Relaxed point defects in In2AlGaO6 (P-6m2)

Each is one defect in a periodic cell, named by the atoms that it adds and removes. Nearby atoms may have rearranged, and its site needn't be the most stable one. Unless it was free, the lattice is the bulk crystal's, which may come from another functional.

One O vacancy (Al9Ga9In18O53, charge +2), loosely relaxed in r2SCAN:
89
Lattice="9.8616 0 0 4.9308 8.5404 0 0 0 11.9581" pbc="T T T"
Al 3.291 1.9 0.025
Al 6.573 1.888 -0.001
Al 9.856 1.9 0.026
O 11.504 2.858 0.038
Al 4.922 4.748 0
Al 8.224 4.748 0.001
Al 6.574 7.585 0.026
O 8.227 8.533 0.037
O 14.781 8.533 0.039
O 4.916 2.837 0.064
O 8.23 2.837 0.064
O 6.572 5.707 0.066
O 11.505 4.814 1.842
O 9.921 7.555 1.842
O 13.089 7.556 1.842
O 3.212 1.853 1.943
O 6.575 1.879 1.879
O 9.937 1.854 1.944
O 4.915 4.753 1.879
O 8.235 4.753 1.88
O 6.575 7.679 1.944
In 11.507 2.977 2.842
In 8.332 8.476 2.843
In 14.68 8.474 2.843
In 4.941 2.852 2.928
In 8.208 2.853 2.93
In 6.576 5.682 2.928
In 9.865 5.695 2.961
In 13.147 5.695 2.96
In 11.506 8.538 2.958
O 4.912 0.941 3.987
O 8.24 0.941 3.987
O 3.271 3.782 3.987
O 6.575 3.796 4.002
O 9.881 3.781 3.987
O 11.507 6.644 4.024
O 4.936 6.665 3.987
O 8.215 6.666 3.987
O 0.111 0.064 5.799
O 3.182 0.064 5.798
O 1.645 2.726 5.8
O 6.577 0.02 5.96
Ga 4.913 0.954 5.96
Ga 8.241 0.955 5.96
O 4.928 2.845 5.959
O 8.225 2.846 5.958
Ga 3.283 3.779 5.96
Ga 6.576 3.797 5.96
Ga 9.869 3.778 5.96
O 3.306 5.688 5.957
O 6.577 5.701 5.96
O 9.848 5.687 5.955
Ga 11.507 6.644 5.979
Ga 4.948 6.66 5.961
Ga 8.206 6.659 5.96
Ga 1.646 0.951 6.323
O 4.874 0.922 7.919
O 8.277 0.923 7.919
O 3.235 3.762 7.919
O 6.575 3.796 7.918
O 9.913 3.762 7.919
O 11.505 6.643 7.923
O 4.936 6.707 7.919
O 8.215 6.706 7.92
O 1.645 0.951 8.134
In 6.574 0.006 8.98
In 4.929 2.846 8.983
In 8.22 2.846 8.985
In 3.292 5.691 8.982
In 6.574 5.696 8.983
In 9.856 5.691 8.984
In 11.505 2.875 9.146
In 8.241 8.527 9.147
In 14.77 8.528 9.146
O 3.312 1.913 10.134
O 6.573 1.907 10.076
O 9.835 1.913 10.135
O 4.939 4.739 10.076
O 8.207 4.739 10.077
O 11.504 4.777 10.088
O 6.573 7.561 10.135
O 9.889 7.575 10.089
O 13.12 7.576 10.087
O 6.573 0.008 11.942
Al 11.504 4.78 11.941
O 3.294 5.687 11.941
O 9.851 5.687 11.94
Al 9.892 7.572 11.941
Al 13.117 7.573 11.94

One O vacancy (Al9Ga9In18O53, charge +1, atomic moments summing to 0.6 μB), loosely relaxed in r2SCAN:
89
Lattice="9.8616 0 0 4.9308 8.5404 0 0 0 11.9581" pbc="T T T"
O 6.573 0 0.019
Al 3.293 1.901 0.011
Al 9.855 1.901 0.011
O 4.93 2.846 0.019
O 8.217 2.845 0.019
Al 11.504 4.756 0.004
O 3.287 5.692 0.016
O 6.573 5.692 0.022
O 9.858 5.691 0.015
Al 6.574 7.584 0.011
Al 9.871 7.585 0.004
Al 13.138 7.585 0.004
O 3.264 1.883 1.891
O 6.575 1.898 1.863
O 9.885 1.884 1.892
O 4.93 4.745 1.863
O 8.219 4.744 1.864
O 11.504 4.73 1.868
O 6.576 7.62 1.892
O 9.846 7.598 1.868
O 13.165 7.599 1.868
In 6.575 0.001 2.914
In 4.94 2.851 2.919
In 8.211 2.852 2.921
In 3.289 5.694 2.918
In 6.575 5.685 2.918
In 9.86 5.694 2.919
In 11.506 2.861 2.957
In 8.231 8.533 2.963
In 14.782 8.534 2.963
O 4.939 0.956 4.002
O 8.212 0.955 4.002
O 3.297 3.798 4.002
O 6.575 3.797 4.007
O 9.854 3.797 4.002
O 4.936 6.634 4.003
O 8.215 6.633 4.004
O 11.507 6.644 3.998
O 0.086 0.05 5.813
O 3.205 0.05 5.811
O 1.646 2.752 5.815
O 6.576 0.007 5.986
Ga 4.925 0.955 5.962
Ga 8.227 0.955 5.962
O 4.932 2.848 5.993
O 8.22 2.848 5.992
Ga 3.29 3.788 5.962
Ga 6.576 3.797 5.958
Ga 9.863 3.788 5.962
O 3.294 5.692 5.981
O 6.576 5.695 5.997
O 9.858 5.692 5.98
Ga 4.94 6.648 5.963
Ga 8.211 6.648 5.962
Ga 11.506 6.643 5.96
Ga 1.646 0.951 6.263
O 4.878 0.918 7.923
O 8.272 0.92 7.923
O 3.235 3.768 7.923
O 6.576 3.796 7.931
O 9.914 3.769 7.924
O 11.506 6.642 7.925
O 4.93 6.704 7.924
O 8.222 6.704 7.924
O 1.645 0.95 8.093
In 4.928 2.845 8.981
In 8.221 2.845 8.982
In 6.574 5.698 8.978
In 9.864 5.695 8.982
In 13.146 5.695 8.982
In 11.506 8.538 8.978
In 11.505 2.872 9.14
In 8.239 8.528 9.144
In 14.771 8.529 9.142
O 3.317 1.917 10.111
O 6.574 1.89 10.069
O 9.831 1.916 10.111
O 4.925 4.748 10.069
O 8.222 4.748 10.069
O 11.505 4.781 10.099
O 6.573 7.554 10.11
O 9.894 7.574 10.099
O 13.115 7.574 10.099
O -0.001 -0.001 11.94
Al 6.574 1.894 11.948
O 1.642 2.845 11.943
Al 4.928 4.746 11.949
Al 8.219 4.745 11.949
O 8.216 8.539 11.939

One Ga vacancy (Al9Ga8In18O54, charge -3), loosely relaxed in r2SCAN:
89
Lattice="9.8616 0 0 4.9308 8.5404 0 0 0 11.9581" pbc="T T T"
Al 3.28 1.893 0
O 4.938 2.85 0.001
O 9.866 5.694 0
Al 9.84 7.6 0
O 4.93 8.539 0
O 3.307 1.907 1.848
O 6.575 1.899 1.837
O 9.837 1.911 1.845
O 4.933 4.743 1.837
O 8.213 4.74 1.837
O 6.575 7.563 1.846
O 11.504 4.724 1.863
O 9.844 7.6 1.864
O 13.16 7.597 1.861
In 6.575 0.002 2.925
In 4.93 2.845 2.917
In 8.219 2.845 2.923
In 3.289 5.692 2.924
In 6.574 5.695 2.922
In 9.858 5.691 2.923
In 0.022 0.013 3.036
In 1.643 2.82 3.048
In 3.265 0.012 3.054
O 1.639 0.948 3.898
O 4.979 0.978 3.977
O 8.177 0.972 3.977
O 3.335 3.822 3.976
O 6.574 3.796 3.985
O 9.816 3.822 3.978
O 4.931 6.594 3.978
O 8.218 6.588 3.978
O 11.505 6.642 3.986
Ga 4.915 0.935 5.977
Ga 8.24 0.934 5.977
O 4.939 2.852 5.981
O 8.215 2.851 5.976
O 11.508 3.009 5.969
Ga 3.267 3.79 5.976
Ga 6.577 3.797 5.975
Ga 9.887 3.789 5.976
O 6.576 5.689 5.977
O 9.867 5.698 5.979
O 13.147 5.698 5.977
Ga 11.506 6.643 5.976
Ga 4.928 6.669 5.975
Ga 8.224 6.669 5.978
O 8.359 8.463 5.961
O 11.508 8.537 5.977
O 14.66 8.465 5.986
O 4.973 0.972 7.976
O 8.172 0.975 7.976
O 3.33 3.821 7.975
O 6.576 3.796 7.968
O 9.819 3.819 7.975
O 4.93 6.59 7.976
O 8.218 6.596 7.976
O 11.506 6.643 7.966
O 1.649 0.95 8.059
In 0.022 0.012 8.904
In 3.266 0.012 8.922
In 1.643 2.822 8.915
In 6.574 0 9.029
In 4.928 2.845 9.027
In 8.22 2.845 9.032
In 3.287 5.693 9.028
In 6.573 5.696 9.03
In 9.861 5.692 9.026
O 3.311 1.912 10.11
O 6.571 1.9 10.114
O 9.837 1.907 10.107
O 4.932 4.74 10.114
O 8.215 4.743 10.113
O 11.503 4.727 10.092
O 6.57 7.563 10.108
O 9.847 7.597 10.093
O 13.163 7.6 10.09
Al 6.572 1.902 11.954
Al 9.864 1.893 11.955
O 1.641 2.841 11.955
O 8.205 2.85 11.953
Al 4.934 4.739 11.954
Al 8.211 4.74 11.955
Al 11.504 4.72 11.956
O 6.572 5.679 11.955
O 13.14 5.694 11.955
Al 6.572 7.594 11.956
Al 13.165 7.6 11.954
O 8.213 8.539 11.954
O 11.502 8.531 11.955

One Ga vacancy (Al9Ga8In18O54, charge -2, atomic moments summing to 0.9 μB), loosely relaxed in r2SCAN:
89
Lattice="9.8616 0 0 4.9308 8.5404 0 0 0 11.9581" pbc="T T T"
Al 3.28 1.892 -0.001
O 4.932 2.847 0.002
O 9.863 5.693 0.001
Al 6.572 7.595 -0.001
Al 9.847 7.597 0
O 4.93 8.539 0.002
O 6.575 1.899 1.845
O 9.843 1.908 1.849
O 4.931 4.743 1.845
O 8.213 4.739 1.845
O 3.3 1.903 1.852
O 11.506 4.732 1.861
O 6.577 7.571 1.851
O 9.85 7.597 1.862
O 13.154 7.593 1.86
In 6.574 0.002 2.93
In 4.93 2.845 2.925
In 8.219 2.845 2.934
In 3.288 5.692 2.931
In 6.574 5.694 2.929
In 9.86 5.692 2.925
In 0.01 0.005 2.995
In 3.276 0.005 3.015
In 1.642 2.835 3.005
O 1.638 0.951 3.891
O 4.963 0.968 3.984
O 8.192 0.961 3.984
O 3.317 3.812 3.984
O 6.573 3.796 3.99
O 9.835 3.816 3.985
O 4.93 6.613 3.983
O 8.221 6.606 3.985
O 11.505 6.642 3.991
O 6.577 0.001 5.976
Ga 4.912 0.938 5.977
Ga 8.243 0.937 5.976
O 4.938 2.852 5.982
O 8.216 2.851 5.973
O 11.508 2.957 5.972
Ga 3.268 3.786 5.977
Ga 6.577 3.797 5.975
Ga 9.885 3.786 5.977
O 3.289 5.697 5.975
O 6.577 5.69 5.977
O 9.865 5.696 5.98
Ga 11.507 6.644 5.976
Ga 4.933 6.67 5.974
Ga 8.22 6.669 5.977
O 8.312 8.489 5.961
O 14.705 8.49 5.986
O 4.956 0.96 7.968
O 8.187 0.966 7.969
O 3.312 3.814 7.968
O 6.577 3.796 7.962
O 9.836 3.812 7.968
O 4.928 6.607 7.968
O 8.221 6.615 7.968
O 11.507 6.643 7.962
O 1.652 0.949 8.065
In 0.011 0.005 8.94
In 3.277 0.004 8.965
In 6.574 0.001 9.024
In 1.643 2.835 8.955
In 4.928 2.845 9.017
In 8.219 2.845 9.026
In 3.288 5.692 9.026
In 6.574 5.695 9.023
In 9.861 5.692 9.021
O 3.304 1.909 10.105
O 6.57 1.9 10.106
O 9.844 1.902 10.102
O 4.932 4.739 10.107
O 8.215 4.744 10.107
O 11.502 4.734 10.093
O 6.569 7.571 10.104
O 9.853 7.593 10.094
O 13.158 7.597 10.092
Al 6.572 1.898 11.954
Al 9.864 1.893 11.954
O 1.641 2.841 11.955
O 8.21 2.846 11.952
Al 4.931 4.741 11.955
Al 8.213 4.741 11.956
Al 11.503 4.728 11.956
O 6.571 5.684 11.956
O 13.142 5.693 11.954
Al 13.159 7.597 11.954
O 8.213 8.539 11.951
O 11.503 8.533 11.955

One Al vacancy (Al8Ga9In18O54, charge -3), loosely relaxed in r2SCAN:
89
Lattice="9.8616 0 0 4.9308 8.5404 0 0 0 11.9581" pbc="T T T"
Al 3.315 1.916 -0.001
O 1.999 3.052 0.014
O 6.573 5.694 0.003
O 11.486 8.53 0.005
O 3.347 1.845 1.893
O 6.519 1.851 1.892
O 9.857 1.892 1.928
O 4.93 4.743 1.875
O 8.236 4.816 1.892
O 11.488 4.823 1.892
O 6.641 7.574 1.892
O 9.859 7.59 1.895
O 13.084 7.57 1.891
In 9.862 0.024 2.809
In 8.238 2.836 2.797
In 11.487 2.837 2.779
In 4.932 2.844 2.943
In 6.577 5.696 2.933
In 13.147 5.697 2.939
In 3.288 0 2.967
In 6.575 0.001 2.958
In 9.862 5.694 2.968
O 4.935 0.948 4.046
O 8.206 0.945 4.021
O 1.655 0.951 4.018
O 3.27 3.788 3.996
O 6.592 3.791 3.999
O 9.866 3.804 4.015
O 8.216 6.643 4.046
O 11.508 6.647 4.046
O 4.934 6.66 4.001
O 0.002 0 5.971
O 3.289 0.003 5.974
O 6.577 0.002 5.985
Ga 1.636 0.956 5.978
Ga 4.932 0.953 5.976
Ga 8.228 0.956 5.982
O 1.648 2.851 5.982
O 4.933 2.865 5.972
O 8.218 2.85 5.976
Ga 3.276 3.79 5.973
Ga 6.59 3.789 5.977
Ga 9.863 3.787 5.974
O 3.303 5.688 5.976
O 6.562 5.688 5.983
O 9.864 5.694 5.971
Ga 8.218 6.644 5.976
Ga 11.508 6.643 5.975
Ga 4.932 6.661 5.981
O 1.65 0.943 7.937
O 8.215 0.946 7.942
O 4.929 0.954 7.906
O 9.861 3.809 7.934
O 8.222 6.646 7.905
O 11.505 6.64 7.906
O 3.276 3.79 7.953
O 6.59 3.786 7.956
O 4.93 6.667 7.958
In 3.289 0.002 8.991
In 6.573 0 8.982
In 4.931 2.845 9.02
In 6.579 5.697 9.008
In 9.863 5.696 8.992
In 13.145 5.696 9.017
In 11.486 2.837 9.148
In 9.862 0.022 9.179
In 8.236 2.838 9.166
O 9.865 1.905 10.029
O 6.517 1.844 10.063
O 3.337 1.852 10.063
O 4.932 4.748 10.08
O 8.233 4.821 10.061
O 11.489 4.812 10.064
O 6.652 7.566 10.062
O 9.862 7.594 10.06
O 13.068 7.568 10.063
O 4.93 8.121 11.938
Al 6.543 1.917 11.957
O 4.928 2.847 11.954
O 7.855 3.057 11.951
Al 4.931 4.745 11.956
Al 8.187 4.763 11.956
Al 11.535 4.759 11.957
O 3.286 5.692 11.956
O 9.86 5.714 11.955
Al 6.573 7.556 11.956
Al 9.861 7.591 11.957
Al 13.148 7.556 11.956
O 8.236 8.531 11.956

One Al vacancy (Al8Ga9In18O54, charge -2, atomic moments summing to 0.9 μB), loosely relaxed in r2SCAN:
89
Lattice="9.8616 0 0 4.9308 8.5404 0 0 0 11.9581" pbc="T T T"
O 1.993 3.049 0.016
O 6.577 5.697 0.007
O 11.483 8.528 0.007
O 3.329 1.858 1.884
O 6.539 1.867 1.882
O 9.853 1.889 1.946
O 4.928 4.742 1.868
O 8.236 4.791 1.883
O 11.489 4.802 1.884
O 6.619 7.585 1.883
O 9.858 7.588 1.889
O 13.107 7.579 1.882
In 11.481 2.833 2.829
In 6.575 0.001 2.946
In 9.861 0.027 2.867
In 4.932 2.846 2.942
In 8.242 2.834 2.855
In 6.575 5.695 2.926
In 13.149 5.696 2.938
In 3.288 0 2.961
In 9.861 5.695 2.966
O 1.664 0.948 4.025
O 4.936 0.95 4.032
O 8.194 0.939 4.028
O 3.269 3.788 3.996
O 6.59 3.794 3.999
O 9.868 3.811 4.022
O 8.21 6.641 4.032
O 11.511 6.648 4.032
O 4.935 6.655 4.001
O 0.002 0 5.966
Ga 1.641 0.952 5.979
Ga 4.932 0.953 5.975
Ga 8.222 0.951 5.981
O 1.648 2.85 5.987
O 8.218 2.849 5.975
O 4.933 2.86 5.97
Ga 3.279 3.791 5.974
Ga 6.586 3.791 5.976
Ga 9.863 3.793 5.974
O 3.299 5.689 5.975
O 6.566 5.689 5.988
O 9.863 5.701 5.966
Ga 8.218 6.643 5.976
Ga 11.508 6.642 5.976
Ga 4.932 6.656 5.981
O 8.224 8.539 5.975
O 11.501 8.539 5.99
O 1.657 0.936 7.931
O 8.209 0.941 7.932
O 4.928 0.958 7.92
O 9.86 3.821 7.926
O 8.222 6.643 7.92
O 11.507 6.637 7.92
O 3.279 3.791 7.954
O 6.588 3.785 7.955
O 4.928 6.666 7.958
In 3.289 0.002 8.997
In 6.573 0 8.985
In 4.93 2.846 9.025
In 6.576 5.696 9.007
In 9.863 5.697 9.003
In 13.147 5.695 9.021
In 9.862 0.029 9.127
In 8.243 2.835 9.106
In 11.482 2.835 9.093
O 9.864 1.907 10.011
O 3.316 1.864 10.073
O 6.541 1.859 10.072
O 4.933 4.749 10.087
O 8.227 4.796 10.071
O 11.492 4.789 10.073
O 6.629 7.574 10.071
O 9.864 7.596 10.066
O 13.09 7.579 10.072
O 4.931 8.137 11.937
Al 3.326 1.903 11.957
Al 6.533 1.902 11.956
O 4.93 2.841 11.952
O 7.868 3.051 11.953
Al 4.93 4.745 11.956
Al 8.194 4.781 11.956
Al 11.529 4.777 11.957
O 9.861 5.719 11.951
O 13.143 5.696 11.955
Al 6.59 7.555 11.957
Al 9.861 7.592 11.957
Al 13.133 7.555 11.956
O 8.238 8.529 11.956

One In vacancy (Al9Ga9In17O54, charge -3), loosely relaxed in r2SCAN:
89
Lattice="9.8616 0 0 4.9308 8.5404 0 0 0 11.9581" pbc="T T T"
Al 9.856 1.897 0.021
Al 8.197 4.736 0.008
Al 11.519 4.735 0.008
O 9.857 5.694 0.001
Al 6.567 7.595 0.021
Al 9.856 7.613 0.008
Al 13.146 7.594 0.02
O 3.31 1.915 1.831
O 6.543 1.914 1.831
O 9.859 2.1 1.785
O 4.927 4.714 1.831
O 6.746 7.491 1.785
O 12.971 7.494 1.784
O 8.195 4.735 1.86
O 11.52 4.735 1.86
O 9.858 7.614 1.86
In 3.207 0.001 2.929
In 6.648 0.001 2.93
In 8.256 2.783 2.928
In 11.462 2.783 2.929
In 9.859 5.694 2.895
In 6.534 5.761 2.929
In 13.184 5.762 2.927
In 4.929 2.849 2.956
O 4.928 0.929 4.007
O 3.266 3.809 4.007
O 6.593 3.809 4.007
O 9.86 3.831 4.045
O 8.245 6.629 4.044
O 11.475 6.627 4.044
O 1.814 1.05 4.089
O 8.041 1.053 4.089
O 4.928 6.441 4.09
Ga 4.931 0.94 5.95
Ga 1.644 0.952 5.939
Ga 8.218 0.951 5.937
Ga 3.279 3.804 5.949
Ga 6.584 3.805 5.949
Ga 4.931 6.646 5.937
O 9.862 0.003 6.039
O 4.932 2.849 5.977
Ga 9.863 3.807 5.984
Ga 8.226 6.641 5.985
Ga 11.498 6.641 5.984
O 8.229 2.875 6.064
O 11.497 2.874 6.063
O 6.601 5.694 6.063
O 9.862 5.696 6.059
O 13.124 5.694 6.066
O 8.235 8.524 6.065
O 11.49 8.522 6.062
O 4.93 0.959 7.947
O 8.215 0.951 7.95
O 3.292 3.794 7.947
O 6.566 3.796 7.946
O 4.93 6.644 7.949
O 1.642 0.952 7.95
O 9.861 3.803 7.977
O 8.22 6.642 7.978
O 11.498 6.643 7.977
In 3.283 0.004 9.014
In 6.572 0.003 9.016
In 9.859 0.002 9.014
In 4.928 2.849 8.996
In 8.214 2.847 9.012
In 11.504 2.847 9.016
In 6.57 5.696 9.015
In 9.859 5.696 9.028
In 13.147 5.696 9.011
O 3.293 1.904 10.06
O 6.563 1.905 10.06
O 9.857 1.902 10.091
O 4.926 4.737 10.059
O 8.221 4.749 10.086
O 11.496 4.751 10.086
O 6.574 7.592 10.092
O 9.856 7.585 10.086
O 13.142 7.59 10.091
O 3.306 0.034 11.891
O 6.544 0.033 11.889
O 9.856 0 11.926
Al 3.294 1.906 11.939
Al 6.558 1.906 11.939
O 4.926 2.847 11.897
O 1.679 2.852 11.889
O 8.174 2.851 11.892
Al 4.926 4.732 11.938
O 3.299 5.657 11.891
O 6.553 5.657 11.89

One In vacancy (Al9Ga9In17O54, charge -2, atomic moments summing to 0.9 μB), loosely relaxed in r2SCAN:
89
Lattice="9.8616 0 0 4.9308 8.5404 0 0 0 11.9581" pbc="T T T"
O 9.858 0.001 0.021
Al 9.856 1.918 0.008
Al 8.203 4.739 0.005
Al 11.512 4.738 0.006
O 9.857 5.695 0.007
Al 6.585 7.582 0.009
Al 9.856 7.605 0.007
Al 13.131 7.583 0.007
O 3.303 1.911 1.834
O 6.55 1.911 1.834
O 9.855 2.075 1.788
O 4.928 4.72 1.835
O 6.72 7.503 1.789
O 12.992 7.505 1.787
O 8.199 4.737 1.862
O 11.518 4.734 1.862
O 9.858 7.615 1.862
In 3.219 0.006 2.941
In 6.636 0.006 2.94
In 1.61 2.789 2.942
In 8.244 2.795 2.937
In 3.318 5.747 2.934
In 6.54 5.746 2.938
In 9.861 5.697 2.903
In 4.926 2.846 2.951
O 4.93 0.935 4.008
O 3.272 3.807 4.007
O 6.585 3.806 4.007
O 9.859 3.827 4.034
O 8.24 6.631 4.035
O 11.482 6.632 4.034
O 1.794 1.039 4.075
O 8.065 1.043 4.075
O 4.929 6.473 4.072
Ga 1.645 0.953 5.937
Ga 8.217 0.953 5.939
Ga 4.931 6.647 5.94
O 9.862 0.004 6.034
Ga 4.931 0.942 5.957
O 4.932 2.849 5.976
O 8.226 2.873 6.046
O 11.498 2.873 6.045
Ga 3.282 3.802 5.957
Ga 6.581 3.803 5.959
Ga 9.862 3.805 5.981
O 6.596 5.694 6.041
O 13.13 5.693 6.045
Ga 8.223 6.642 5.983
Ga 11.502 6.642 5.982
O 8.233 8.525 6.047
O 11.492 8.525 6.045
O 9.863 5.697 6.05
O 1.65 0.957 7.941
O 4.929 0.958 7.949
O 8.207 0.957 7.942
O 3.291 3.795 7.949
O 4.93 6.635 7.943
O 6.566 3.796 7.95
O 9.86 3.796 7.977
O 8.214 6.644 7.977
O 11.506 6.646 7.977
In 3.284 0.004 9.015
In 6.572 0.004 9.015
In 9.859 0.002 8.96
In 1.644 2.848 9.016
In 4.927 2.849 9.003
In 8.213 2.848 9.016
In 3.287 5.694 9.015
In 6.569 5.695 9.02
In 9.86 5.696 9.022
O 3.287 1.9 10.069
O 6.567 1.9 10.069
O 9.857 1.874 10.095
O 4.926 4.741 10.07
O 8.222 4.75 10.088
O 11.496 4.75 10.089
O 6.55 7.605 10.096
O 9.858 7.587 10.089
O 13.167 7.605 10.095
O 3.302 0.022 11.902
O 6.55 0.021 11.902
Al 3.293 1.905 11.943
Al 6.559 1.906 11.943
O 4.926 2.847 11.906
O 1.667 2.853 11.9
O 8.183 2.854 11.902
Al 4.927 4.732 11.943
O 3.293 5.666 11.903
O 6.56 5.665 11.901

One interstitial O atom (Al9Ga9In18O55, charge -2), loosely relaxed in r2SCAN:
91
Lattice="9.8616 0 0 4.9308 8.5404 0 0 0 11.9581" pbc="T T T"
O 1.63 0.945 0.044
Al 3.139 1.8 0.017
Al 9.999 1.837 0.026
Al 6.582 1.908 0.023
Al 4.943 4.744 0.023
Al 8.213 4.74 0.017
Al 11.506 4.864 0.01
Al 9.964 7.534 0.013
Al 13.04 7.527 0.035
Al 6.597 7.747 0.028
O 4.966 2.865 0.097
O 9.879 5.705 0.08
O 14.506 8.375 0.258
O 3.277 1.895 1.879
O 6.614 1.852 1.895
O 9.853 1.989 1.888
O 8.203 4.738 1.891
O 4.918 4.799 1.895
O 11.528 4.758 1.933
O 6.647 7.533 1.888
O 9.898 7.601 1.94
O 12.957 7.482 1.972
In 14.756 8.517 2.679
In 4.936 2.848 2.81
In 9.859 5.69 2.901
In 3.28 0.002 2.972
In 1.642 2.836 2.987
In 8.221 2.845 2.975
In 6.576 5.696 2.988
In 3.276 5.673 3.061
In 11.485 8.536 3.08
O 1.605 0.922 4.01
O 8.278 0.933 4.016
O 4.907 1 4.042
O 3.322 3.755 4.042
O 6.548 3.777 4.021
O 4.942 6.699 4.016
O 9.856 3.824 4.056
O 8.242 6.628 4.056
O 11.444 6.599 4.107
O 6.578 0.03 5.932
O 3.315 5.682 5.949
O 3.286 0.006 5.973
Ga 1.649 0.953 6.016
Ga 4.925 0.957 6.011
Ga 8.23 0.956 5.982
O 1.647 2.844 5.963
O 8.214 2.852 5.972
Ga 3.289 3.788 6.014
Ga 6.577 3.797 6
Ga 9.864 3.784 6.016
O 6.576 5.688 5.963
Ga 11.51 6.645 5.998
Ga 4.942 6.65 5.982
Ga 8.209 6.652 6.014
O 0.011 0.007 6.075
O 4.94 2.854 6.07
O 9.841 5.683 6.128
O 8.202 0.978 7.947
O 4.955 6.618 7.948
O 11.575 6.691 7.885
O 4.927 0.923 7.966
O 1.694 0.985 8.005
O 9.877 3.732 7.98
O 3.255 3.8 7.971
O 6.607 3.819 7.978
O 8.164 6.683 7.977
In 9.872 5.703 8.863
In 0.017 0.01 8.967
In 6.599 0.007 9.045
In 4.929 2.847 8.973
In 3.306 5.713 9.025
In 8.219 2.852 9.116
In 6.579 5.693 9.134
In 11.504 2.88 9.25
In 8.238 8.53 9.208
O 11.483 4.913 10.029
O 9.972 7.5 10.03
O 9.809 1.844 10.118
O 3.356 1.928 10.122
O 6.545 1.902 10.109
O 4.912 4.717 10.108
O 8.276 4.773 10.104
O 6.512 7.581 10.119
O 13.162 7.595 10.077
O 11.485 3.165 11.814
O 6.578 5.665 11.942
O 8.483 8.37 11.854
O 11.502 8.526 11.944
O 8.198 2.861 11.951
O 13.137 5.696 11.956

One interstitial O atom (Al9Ga9In18O55, charge -1, atomic moments summing to 0.9 μB), loosely relaxed in r2SCAN:
91
Lattice="9.8616 0 0 4.9308 8.5404 0 0 0 11.9581" pbc="T T T"
Al 3.075 1.767 0.021
Al 6.575 1.914 0.023
Al 9.969 2.023 0.024
O 8.224 2.875 0.005
Al 4.941 4.737 0.023
Al 8.225 4.753 0.017
Al 11.513 4.841 0.018
O 6.598 5.68 -0.001
Al 13.024 7.514 0.007
Al 6.697 7.628 0.033
Al 9.943 7.556 0.019
O 4.957 2.86 0.096
O 9.882 5.708 0.059
O 14.552 8.306 0.407
O 3.226 1.865 1.859
O 6.619 1.862 1.884
O 9.863 1.998 1.885
O 8.219 4.745 1.89
O 4.925 4.8 1.884
O 11.529 4.777 1.927
O 6.683 7.535 1.9
O 12.997 7.508 1.927
O 9.913 7.599 1.929
In 4.924 2.843 2.788
In 4.932 8.533 2.753
In 9.87 5.699 2.922
In 8.222 2.853 2.978
In 11.505 2.855 2.996
In 3.287 5.684 3.039
In 6.584 5.691 2.991
In 8.231 8.535 2.989
In 6.569 0.005 3.055
O 1.61 0.928 4.011
O 8.276 0.936 4.012
O 4.916 1.005 4.026
O 3.328 3.758 4.025
O 6.549 3.777 4.012
O 4.943 6.696 4.012
O 9.861 3.825 4.057
O 8.251 6.627 4.06
O 11.48 6.624 4.093
O 3.291 0.01 5.976
O 6.576 0.029 5.951
Ga 1.646 0.951 5.994
Ga 4.929 0.964 6.004
Ga 8.229 0.955 5.987
O 1.653 2.846 5.973
O 4.94 2.854 6.05
O 8.215 2.852 5.979
Ga 3.297 3.788 6.003
Ga 6.575 3.797 5.989
Ga 9.866 3.794 6.007
O 3.311 5.681 5.964
O 6.575 5.691 5.969
Ga 4.939 6.649 5.987
Ga 8.218 6.648 6.007
Ga 11.515 6.649 6.007
O 0.008 0.006 6.053
O 9.861 5.693 6.096
O 11.567 6.686 7.922
O 4.924 0.939 7.973
O 1.675 0.971 7.984
O 8.208 0.963 7.957
O 3.272 3.795 7.975
O 6.588 3.81 7.972
O 9.872 3.759 7.963
O 4.941 6.629 7.958
O 8.185 6.668 7.962
In 9.873 5.706 8.915
In 0.023 0.015 8.992
In 4.92 2.842 9.016
In 3.306 5.709 9.042
In 6.593 0.014 9.056
In 8.208 2.859 9.075
In 11.5 2.867 9.133
In 6.576 5.684 9.09
In 8.227 8.528 9.123
O 3.29 1.896 10.136
O 6.553 1.912 10.119
O 9.801 1.9 10.111
O 4.922 4.72 10.118
O 8.263 4.769 10.104
O 11.489 4.85 10.052
O 6.545 7.548 10.111
O 9.933 7.534 10.056
O 13.185 7.614 10.109
O 1.412 0.83 11.89
O 11.511 3.107 11.91
O 13.134 5.688 11.946
O 8.432 8.414 11.927
O 11.5 8.531 11.939
